Relaxed structures from a DFT study of an O vacancy holding one H in amorphous In-Ga oxide (In:Ga = 1:5)

They can include metastable forms and reference structures, such as a clean host or a free molecule. Learned potentials proposed many of the starting structures, and made any amorphous part.

A periodic cell (Ga60HIn12O107, charge +1), relaxed in r2SCAN:
180
Lattice="12.9771 0 0 0 12.9771 0 0 0 12.9771" pbc="T T T"
Ga 7.926 2 0.095
O 6.479 3.211 0.07
Ga 11.478 7.194 0.136
O 12.417 9.986 0.094
O 11.274 5.277 0.184
Ga 8.389 9.327 0.162
O 11.994 2.349 0.297
O 4.212 4.299 0.259
Ga 12.865 4.052 0.448
In 10.888 11.372 0.448
O 1.586 3.096 0.66
Ga 5.026 5.909 0.685
O 2.163 12.616 0.654
O 8.408 5.71 0.792
O 5.041 12.188 0.8
O 3.314 6.636 0.855
O 10.047 8.063 0.902
O 9.45 2.759 0.978
Ga 2.483 4.851 0.994
Ga 9.815 4.568 1.152
In 7.329 12.06 1.216
O 3.999 1.585 1.265
O 2.133 9.364 1.271
O 7.544 8.185 1.433
Ga 5.539 2.578 1.529
O 12.729 7.654 1.49
O 4.896 9.488 1.53
O 9.041 10.607 1.595
O 6.962 1.225 1.747
Ga 10.93 1.709 1.686
Ga 0.32 9.469 1.702
Ga 2.475 2.324 2.038
O 10.848 12.846 1.983
Ga 9.004 7.04 2.073
O 12.96 4.705 2.233
O 5.657 6.396 2.32
Ga 5.985 8.265 2.364
O 0.234 11.335 2.364
Ga 1.736 12.363 2.406
Ga 3.386 9.725 2.545
Ga 4.783 12.474 2.621
O 3.022 4.022 2.655
O 9.851 5.406 2.839
Ga 0.16 6.476 2.827
O 6.146 3.59 2.928
O 6.368 11.55 3.027
O 3.243 11.492 3.092
O 1.732 1.083 3.261
O 11.62 2.188 3.309
O 1.929 6.414 3.326
Ga 9.363 9.828 3.268
Ga 11.736 11.999 3.449
O 11.171 10.155 3.466
Ga 5.844 5.19 3.744
O 9.113 8.033 3.688
O 0.808 8.814 3.746
O 4.95 0.899 3.757
O 3.778 8.451 3.783
In 7.058 1.873 3.861
O 8.965 2.571 3.898
In 12.424 3.942 4.127
O 6.346 8.651 4.12
Ga 2.614 4.935 4.284
O 12.269 6.052 4.426
O 7.384 5.881 4.566
Ga 2.202 7.819 4.628
In 9.187 4.678 4.719
Ga 12.517 9.678 4.748
O 8.556 10.669 4.706
Ga 10.372 1.751 4.777
Ga 6.906 11.484 4.772
O 10.829 12.919 4.798
O 1.393 3.56 4.858
O 4.401 5.205 4.854
Ga 7.713 7.678 4.905
O 12.945 11.447 5.038
Ga 1.525 1.711 5.072
O 7.345 0.258 5.228
Ga 4.84 8.956 5.313
Ga 4.761 1.15 5.549
O 10.909 3.484 5.54
O 5.845 2.621 5.559
O 5.449 10.7 5.719
O 2.258 6.295 5.831
O 0.054 1.211 6.043
O 3.024 9.173 6
O 2.986 1.271 6.084
Ga 11.789 6.694 6.067
O 12.038 8.54 6.085
Ga 11.926 12.433 6.266
O 8.368 3.757 6.373
O 10.125 6.016 6.457
O 8.126 8.479 6.471
O 5.448 7.703 6.572
O 9.787 1.361 6.692
In 9.144 10.218 6.709
In 4.3 6.014 6.821
Ga 8.109 0.625 6.895
O 5.067 0.117 7.035
Ga 6.741 3.275 6.991
O 11.001 10.894 6.994
Ga 10.012 3.136 7.268
H 1.026 10.073 7.449
Ga 4.832 11.347 7.399
O 8.028 11.863 7.444
O 12.771 6.203 7.523
Ga 1.557 5.929 7.689
Ga 2.375 9.182 7.696
O 5.699 4.594 7.783
Ga 3.305 0.802 7.94
Ga 0.017 1.563 7.905
O 2.998 4.719 7.937
In 12.142 9.5 8.027
O 7.261 1.805 8.068
In 6.849 8.296 8.14
O 12.324 12.808 8.066
O 11.796 2.945 8.182
O 2.598 7.393 8.161
Ga 9.824 6.066 8.304
O 5.819 10.276 8.519
O 3.302 11.94 8.492
O 1.745 1.723 8.568
O 8.16 6.688 8.627
O 9.238 4.029 8.731
O 4.47 1.947 8.794
O 10.771 7.946 8.755
O 8.467 9.708 8.979
Ga 7.349 11.167 9.02
Ga 4.087 3.723 9.056
In 6.84 5.362 9.441
O 3.018 9.436 9.437
O 5.684 7.162 9.467
O 0.364 8.571 9.473
O 11.12 5.532 9.638
Ga 12.258 6.986 9.673
Ga 11.881 3.869 9.783
O 0.982 6.08 9.787
Ga 11.851 12.383 9.812
In 6.301 1.441 9.928
Ga 2.11 7.744 10.019
O 11.671 10.525 10.007
Ga 2.933 11.096 10.196
O 12.835 1.015 10.333
O 5.6 3.863 10.254
O 7.316 12.468 10.262
Ga 1.611 2.11 10.422
In 9.892 9.015 10.421
Ga 9.044 3.482 10.498
O 10.334 0.218 10.554
O 3.024 3.548 10.687
O 0.476 3.594 10.704
O 3.257 6.491 10.927
O 10.738 3.022 10.983
Ga 1.842 5.015 11.038
O 8.223 5.063 11.011
Ga 4.866 7.388 11.041
O 1.19 11.168 10.952
O 8.003 2.103 11.108
Ga 0.047 9.565 11.256
Ga 8.854 12.408 11.294
O 2.318 0.75 11.418
O 11.642 7.899 11.384
O 5.023 1.414 11.63
Ga 11.54 1.447 11.636
O 8.402 8.113 11.649
O 4.083 11.549 11.557
O 1.455 8.367 11.713
Ga 4.912 3.264 11.863
O 9.511 10.668 11.884
O 4.295 8.819 12.048
Ga 7.901 6.426 12.185
O 6.009 6.477 12.229
Ga 1.012 12.592 12.164
O 12.169 12.749 12.45
Ga 3.845 0.261 12.588
O 1.136 5.378 12.727
Ga 5.075 10.427 12.768
O 6.926 10.514 12.763
O 8.623 0.196 12.949
Ga 2.745 8.139 12.955

A periodic cell (Ga60HIn12O107, charge +1), relaxed in HSE06:
180
Lattice="12.9771 0 0 0 12.9771 0 0 0 12.9771" pbc="T T T"
Ga 7.938 2 0.095
O 6.482 3.188 0.083
O 12.414 10.003 0.114
O 4.216 4.311 0.219
O 11.26 5.285 0.232
Ga 11.441 7.195 0.203
Ga 8.385 9.322 0.202
O 11.976 2.365 0.293
In 10.896 11.392 0.444
Ga 12.859 4.049 0.469
O 2.151 12.64 0.638
O 1.58 3.08 0.653
Ga 5.007 5.922 0.672
O 8.403 5.72 0.779
O 3.291 6.627 0.823
O 5.041 12.195 0.79
Ga 2.487 4.824 0.942
O 9.45 2.755 0.988
O 10.025 8.074 0.961
Ga 9.79 4.566 1.165
In 7.329 12.055 1.218
O 4.009 1.589 1.257
O 2.129 9.36 1.287
Ga 5.558 2.545 1.542
O 12.721 7.661 1.51
O 7.526 8.185 1.46
O 4.887 9.486 1.531
O 9.047 10.611 1.609
Ga 10.941 1.702 1.69
Ga 0.323 9.47 1.724
O 6.973 1.208 1.762
Ga 2.482 2.324 2.022
O 10.864 12.837 1.994
Ga 8.97 7.033 2.095
O 12.976 4.692 2.239
O 5.637 6.397 2.309
Ga 5.965 8.266 2.38
O 0.239 11.334 2.381
Ga 1.733 12.373 2.385
Ga 3.385 9.742 2.547
O 3.027 4.029 2.612
Ga 4.785 12.485 2.609
O 9.792 5.402 2.846
Ga 0.166 6.463 2.819
O 6.167 3.573 2.922
O 6.36 11.549 3.017
O 3.243 11.509 3.066
O 1.747 1.088 3.248
O 11.615 2.204 3.307
O 1.924 6.422 3.333
Ga 9.37 9.822 3.275
O 11.172 10.135 3.528
Ga 11.745 11.97 3.464
Ga 5.874 5.181 3.711
O 9.093 8.038 3.702
O 4.964 0.899 3.753
O 3.772 8.48 3.793
O 0.808 8.821 3.755
In 7.075 1.861 3.864
O 8.964 2.568 3.916
In 12.442 3.939 4.138
O 6.324 8.634 4.137
Ga 2.637 4.935 4.24
O 12.228 6.041 4.377
O 7.385 5.886 4.566
Ga 2.207 7.833 4.623
In 9.195 4.682 4.731
O 8.544 10.666 4.704
Ga 10.38 1.753 4.775
O 1.418 3.56 4.823
O 4.428 5.148 4.813
Ga 12.527 9.644 4.804
Ga 6.894 11.475 4.757
O 10.861 12.923 4.802
Ga 7.704 7.684 4.917
Ga 1.551 1.714 5.06
O 12.958 11.416 5.053
O 7.335 0.241 5.23
Ga 4.825 8.957 5.335
Ga 4.779 1.155 5.542
O 10.914 3.487 5.532
O 5.883 2.605 5.561
O 5.448 10.698 5.724
O 2.353 6.31 5.802
O 0.094 1.191 6.03
O 3.015 9.191 6.013
O 3.01 1.294 6.077
Ga 11.844 6.613 6.069
O 12.216 8.447 6.155
Ga 11.941 12.402 6.26
O 8.388 3.777 6.379
O 10.134 6.056 6.455
O 8.1 8.508 6.476
O 5.426 7.696 6.591
O 9.769 1.368 6.666
In 9.127 10.236 6.7
In 4.368 5.951 6.752
Ga 8.106 0.621 6.886
O 11.023 10.807 6.931
O 5.062 0.116 7.026
Ga 6.771 3.27 6.99
Ga 10.021 3.13 7.262
O 12.816 5.787 7.344
Ga 4.833 11.349 7.398
H 0.998 10.13 7.505
O 8.063 11.872 7.467
Ga 1.58 5.909 7.587
Ga 2.335 9.209 7.693
O 5.741 4.591 7.774
Ga 3.323 0.805 7.929
Ga 0.021 1.549 7.875
O 3.057 4.771 7.939
O 12.27 12.815 8.05
O 7.265 1.797 8.065
In 6.847 8.298 8.145
In 12.125 9.473 8.062
O 11.775 2.892 8.177
O 2.422 7.432 8.157
Ga 9.833 6.087 8.295
O 5.835 10.286 8.507
O 3.316 11.942 8.492
O 1.742 1.692 8.551
O 8.157 6.685 8.601
O 9.258 4.027 8.727
O 4.479 1.957 8.788
O 10.775 7.944 8.815
O 8.465 9.711 8.995
Ga 7.355 11.17 9.025
Ga 4.093 3.73 9.062
In 6.841 5.378 9.435
O 2.994 9.435 9.432
O 5.71 7.179 9.49
O 11.122 5.542 9.615
O 0.299 8.603 9.552
Ga 11.884 3.881 9.727
O 0.893 6.127 9.841
Ga 11.827 12.403 9.803
In 6.316 1.45 9.924
Ga 12.196 7.019 9.877
Ga 2.045 7.75 10.014
O 11.653 10.557 10.021
Ga 2.939 11.091 10.193
O 12.847 0.983 10.346
O 5.599 3.883 10.251
O 7.327 12.476 10.259
Ga 1.627 2.119 10.391
In 9.873 9.052 10.448
Ga 9.059 3.501 10.492
O 10.331 0.239 10.57
O 0.478 3.585 10.631
O 3.006 3.567 10.651
O 3.225 6.508 10.887
O 10.757 3.042 10.962
Ga 1.807 5.019 11.002
O 8.218 5.081 10.996
Ga 4.833 7.389 11.031
O 1.203 11.193 10.962
O 8.005 2.131 11.108
Ga 0.066 9.626 11.283
Ga 8.855 12.421 11.3
O 2.327 0.778 11.412
O 11.573 7.906 11.464
O 5.028 1.421 11.609
Ga 11.547 1.468 11.624
O 4.086 11.547 11.554
O 8.416 8.126 11.684
O 1.441 8.39 11.73
Ga 4.948 3.264 11.864
O 9.513 10.694 11.899
O 4.288 8.821 12.053
Ga 1.005 12.639 12.142
Ga 7.884 6.436 12.18
O 5.994 6.494 12.225
O 12.169 12.779 12.472
Ga 3.847 0.264 12.571
O 1.122 5.343 12.707
Ga 5.076 10.427 12.771
O 6.926 10.51 12.787
O 8.601 0.199 12.949
Ga 2.737 8.153 12.956
